Relaxed structures from a DFT study of an adatom of H on free-standing monolayer 2H-WSe2

They can include metastable forms and reference structures, such as a clean host or a free molecule. Learned potentials proposed many of the starting structures, and made any amorphous part.

A slab (HSe72W36, charge -1), relaxed in rev-vdW-DF2:
109
Lattice="19.8263 0 0 -9.9132 17.1701 0 0 0 19" pbc="T T F"
Se -0.001 1.882 7.243
Se 3.297 1.904 7.224
Se 6.603 1.906 7.219
Se 9.908 1.908 7.207
Se 13.213 1.91 7.197
Se 16.521 1.923 7.176
Se -1.646 4.764 7.217
Se 1.647 4.759 7.229
Se 4.952 4.769 7.222
Se 8.257 4.772 7.215
Se 11.563 4.774 7.207
Se 14.87 4.777 7.202
Se -3.302 7.634 7.215
Se 0.002 7.631 7.221
Se 3.303 7.631 7.224
Se 6.607 7.636 7.222
Se 9.911 7.637 7.218
Se 13.217 7.636 7.214
Se -4.959 10.498 7.222
Se -1.652 10.493 7.219
Se 1.653 10.492 7.221
Se 4.963 10.503 7.228
Se 8.261 10.502 7.224
Se 11.565 10.5 7.22
Se -6.619 13.361 7.232
Se -3.31 13.355 7.222
Se -0.001 13.352 7.215
Se 3.313 13.353 7.217
Se 6.631 13.368 7.242
Se -4.962 16.213 7.22
Se -1.656 16.214 7.214
Se 1.646 16.212 7.202
Se 4.944 16.21 7.177
Se 8.283 16.203 7.214
Se 9.902 13.375 7.252
Se -8.285 16.216 7.252
W 16.52 0.003 8.813
W 9.915 -0.001 8.889
W 1.654 2.853 8.913
W 4.953 2.86 8.902
W 8.26 2.861 8.893
W 11.563 2.863 8.882
W 14.872 2.864 8.872
W 18.156 2.851 8.891
W -3.305 5.723 8.89
W -0.003 5.725 8.903
W 3.301 5.722 8.904
W 6.607 5.724 8.899
W 9.913 5.724 8.893
W 13.219 5.723 8.889
W -4.955 8.585 8.896
W -1.652 8.585 8.899
W 1.65 8.586 8.904
W 4.956 8.588 8.904
W 8.26 8.589 8.901
W 11.568 8.588 8.898
W -6.61 11.447 8.906
W -3.303 11.446 8.901
W 0 11.447 8.899
W 3.301 11.449 8.902
W 6.617 11.45 8.912
W 9.918 11.444 8.903
W -8.259 14.308 8.933
W -4.957 14.31 8.906
W -1.651 14.308 8.896
W 1.653 14.309 8.89
W 4.958 14.329 8.891
W -6.604 17.168 8.902
W -3.305 17.166 8.898
W 3.304 17.167 8.872
W 8.275 14.352 8.96
W 9.881 17.135 8.96
Se 4.99 16.242 10.549
Se -0.014 1.916 10.595
Se 3.307 1.901 10.59
Se 6.611 1.907 10.576
Se 9.918 1.908 10.569
Se 13.222 1.905 10.551
Se 16.517 1.868 10.551
Se -1.662 4.758 10.573
Se 1.647 4.768 10.585
Se 4.956 4.769 10.582
Se 8.264 4.768 10.575
Se 11.567 4.766 10.569
Se 14.872 4.758 10.566
Se -3.305 7.626 10.576
Se -0.003 7.632 10.584
Se 3.303 7.632 10.583
Se 6.609 7.632 10.581
Se 9.915 7.63 10.576
Se 13.219 7.626 10.574
Se -4.954 10.489 10.581
Se -1.651 10.492 10.581
Se 1.65 10.495 10.584
Se 4.955 10.498 10.584
Se 8.267 10.494 10.589
Se 11.568 10.489 10.587
Se -6.598 13.349 10.598
Se 9.922 13.35 10.615
Se -3.3 13.355 10.581
Se 0.004 13.358 10.576
Se 3.31 13.368 10.572
Se 6.595 13.362 10.595
Se -8.252 16.212 10.615
Se -4.953 16.217 10.588
Se -1.647 16.217 10.575
Se 1.663 16.22 10.566
Se 8.364 16.155 10.771
H 9.534 15.477 11.824

A slab (HSe162W81, charge -1), relaxed in r2SCAN+rVV10:
244
Lattice="29.6926 0 0 -14.8463 25.7145 0 0 0 19" pbc="T T F"
Se 16.492 1.903 7.244
Se 19.791 1.903 7.234
Se 23.091 1.907 7.224
Se 26.394 1.924 7.202
Se -1.643 4.756 7.249
Se 14.843 4.762 7.249
Se 18.143 4.763 7.242
Se 21.444 4.766 7.234
Se 24.746 4.77 7.23
Se -3.295 7.621 7.246
Se 16.494 7.622 7.249
Se 19.795 7.623 7.244
Se 23.096 7.623 7.243
Se -4.947 10.479 7.25
Se 21.445 10.48 7.249
Se 1.648 21.902 7.25
Se 4.949 21.901 7.246
Se 8.257 21.902 7.249
Se -0.003 24.76 7.249
Se 3.296 24.759 7.243
Se 6.592 24.757 7.23
Se 9.882 24.753 7.202
Se 0.001 1.877 7.282
Se 3.293 1.899 7.266
Se 6.593 1.902 7.264
Se 9.893 1.903 7.257
Se 13.193 1.904 7.251
Se 1.645 4.748 7.267
Se 4.943 4.757 7.264
Se 8.244 4.76 7.26
Se 11.543 4.762 7.255
Se 0.001 7.617 7.256
Se 3.296 7.614 7.26
Se 6.595 7.617 7.262
Se 9.894 7.62 7.259
Se 13.194 7.621 7.254
Se -1.648 10.477 7.254
Se 1.65 10.475 7.26
Se 4.947 10.475 7.262
Se 8.246 10.478 7.261
Se 11.545 10.479 7.259
Se 14.844 10.48 7.255
Se 18.145 10.48 7.251
Se -6.597 13.336 7.254
Se -3.298 13.335 7.255
Se 0.001 13.333 7.258
Se 3.3 13.333 7.26
Se 6.598 13.335 7.262
Se 9.897 13.338 7.262
Se 13.195 13.339 7.26
Se 16.495 13.338 7.257
Se 19.795 13.337 7.255
Se -8.248 16.193 7.258
Se -4.948 16.192 7.257
Se -1.649 16.19 7.256
Se 1.65 16.19 7.258
Se 4.95 16.191 7.26
Se 8.25 16.196 7.265
Se 11.548 16.198 7.264
Se 14.846 16.197 7.264
Se 18.146 16.195 7.26
Se -6.599 19.048 7.259
Se -3.3 19.047 7.257
Se 0 19.046 7.255
Se 3.3 19.046 7.254
Se 6.601 19.048 7.256
Se -9.899 19.052 7.265
Se 9.906 19.059 7.266
Se 13.199 19.057 7.266
Se 16.498 19.054 7.264
Se -11.555 21.91 7.275
Se -8.252 21.905 7.265
Se -4.951 21.904 7.258
Se -1.651 21.903 7.254
Se 11.572 21.918 7.281
Se 14.837 21.924 7.296
Se 13.222 24.747 7.252
Se -13.219 24.761 7.296
Se -9.901 24.758 7.264
Se -6.602 24.76 7.26
Se -3.302 24.76 7.255
W 26.387 0.006 8.816
W 3.307 -0.002 8.93
W 9.897 -0.002 8.922
W 13.197 -0.001 8.916
W 16.496 -0.001 8.909
W 19.797 -0.001 8.901
W 1.651 2.848 8.936
W 28.023 2.847 8.908
W 4.944 2.854 8.929
W 8.247 2.855 8.924
W 11.546 2.856 8.919
W 14.846 2.856 8.912
W 18.145 2.856 8.904
W 21.443 2.858 8.893
W 24.746 2.859 8.883
W -3.3 5.714 8.905
W -0.004 5.714 8.922
W 3.294 5.711 8.928
W 6.595 5.712 8.925
W 9.895 5.714 8.922
W 13.196 5.714 8.917
W 16.496 5.714 8.91
W 19.796 5.715 8.904
W 23.096 5.714 8.901
W -4.948 8.572 8.91
W -1.65 8.571 8.917
W 1.647 8.57 8.923
W 4.946 8.57 8.926
W 8.246 8.572 8.925
W 11.546 8.572 8.921
W 14.846 8.572 8.917
W 18.146 8.572 8.912
W 21.446 8.572 8.909
W -6.597 11.429 8.915
W -3.299 11.429 8.917
W -0.001 11.429 8.922
W 3.298 11.429 8.925
W 6.597 11.43 8.926
W 9.896 11.431 8.925
W 13.196 11.431 8.922
W 16.496 11.43 8.919
W 19.796 11.429 8.916
W -8.246 14.286 8.92
W -4.948 14.286 8.92
W -1.649 14.286 8.921
W 1.649 14.286 8.923
W 4.948 14.287 8.925
W 8.247 14.289 8.926
W 11.547 14.29 8.927
W 14.847 14.288 8.924
W 18.147 14.287 8.922
W -9.895 17.143 8.925
W -6.596 17.143 8.923
W -3.298 17.142 8.921
W 0 17.143 8.921
W 3.299 17.144 8.922
W 6.598 17.146 8.926
W 9.898 17.149 8.928
W 13.197 17.149 8.929
W 16.499 17.146 8.927
W -11.546 20 8.935
W -8.245 19.999 8.928
W -4.947 19.999 8.923
W -1.649 19.999 8.92
W 1.649 20 8.917
W 4.949 20.001 8.917
W 8.246 20.004 8.922
W 11.555 20.004 8.936
W 14.852 19.995 8.931
W -9.897 22.857 8.935
W -6.597 22.856 8.925
W -3.299 22.856 8.92
W 0 22.856 8.915
W 3.299 22.856 8.91
W 6.599 22.859 8.905
W 9.898 22.879 8.908
W -8.249 25.71 8.928
W 8.248 25.712 8.883
W -13.192 22.855 8.958
W 13.212 22.903 8.985
W 14.813 25.678 8.986
Se 23.099 1.902 10.546
Se 26.386 1.861 10.547
Se 9.933 24.792 10.546
Se -0.018 1.915 10.599
Se 3.299 1.899 10.6
Se 6.598 1.903 10.59
Se 9.899 1.903 10.586
Se 13.199 1.904 10.58
Se 16.5 1.904 10.573
Se 19.801 1.904 10.564
Se -1.663 4.75 10.574
Se 24.745 4.749 10.563
Se 1.641 4.76 10.592
Se 4.945 4.76 10.592
Se 8.247 4.761 10.589
Se 11.548 4.761 10.583
Se 14.849 4.761 10.577
Se 18.149 4.76 10.57
Se 21.448 4.757 10.564
Se -3.303 7.613 10.575
Se -0.007 7.617 10.587
Se 3.295 7.617 10.588
Se 6.596 7.618 10.59
Se 9.897 7.619 10.587
Se 13.198 7.618 10.582
Se 16.498 7.617 10.577
Se 19.798 7.616 10.573
Se 23.095 7.613 10.571
Se -4.949 10.473 10.579
Se -1.652 10.474 10.583
Se 1.647 10.475 10.588
Se 4.947 10.476 10.59
Se 8.247 10.477 10.589
Se 11.547 10.477 10.587
Se 14.848 10.476 10.583
Se 18.147 10.474 10.58
Se 21.446 10.473 10.578
Se -6.597 13.331 10.583
Se -3.299 13.332 10.584
Se -0.001 13.333 10.587
Se 3.298 13.334 10.589
Se 6.598 13.335 10.59
Se 9.897 13.336 10.59
Se 13.198 13.335 10.588
Se 16.498 13.333 10.586
Se 19.797 13.332 10.583
Se -8.245 16.188 10.587
Se -4.947 16.189 10.586
Se -1.649 16.19 10.586
Se 1.649 16.192 10.587
Se 4.948 16.194 10.588
Se 8.247 16.196 10.592
Se 11.547 16.195 10.592
Se 14.848 16.192 10.59
Se 18.148 16.19 10.589
Se -9.893 19.045 10.593
Se -6.594 19.046 10.59
Se -3.297 19.047 10.586
Se 0.001 19.049 10.584
Se 16.5 19.045 10.6
Se 3.3 19.051 10.583
Se 6.596 19.054 10.587
Se 9.895 19.056 10.591
Se 13.201 19.05 10.6
Se -11.536 21.899 10.609
Se -8.243 21.903 10.593
Se -4.945 21.904 10.587
Se -1.647 21.905 10.583
Se 1.653 21.907 10.579
Se 4.953 21.911 10.575
Se 8.252 21.922 10.573
Se 11.53 21.915 10.599
Se 14.856 21.898 10.622
Se -13.185 24.758 10.622
Se -9.894 24.761 10.6
Se -6.596 24.761 10.589
Se -3.296 24.761 10.583
Se 0.004 24.762 10.578
Se 3.305 24.764 10.571
Se 6.61 24.768 10.563
Se 13.31 24.695 10.797
H 14.442 24.039 11.798
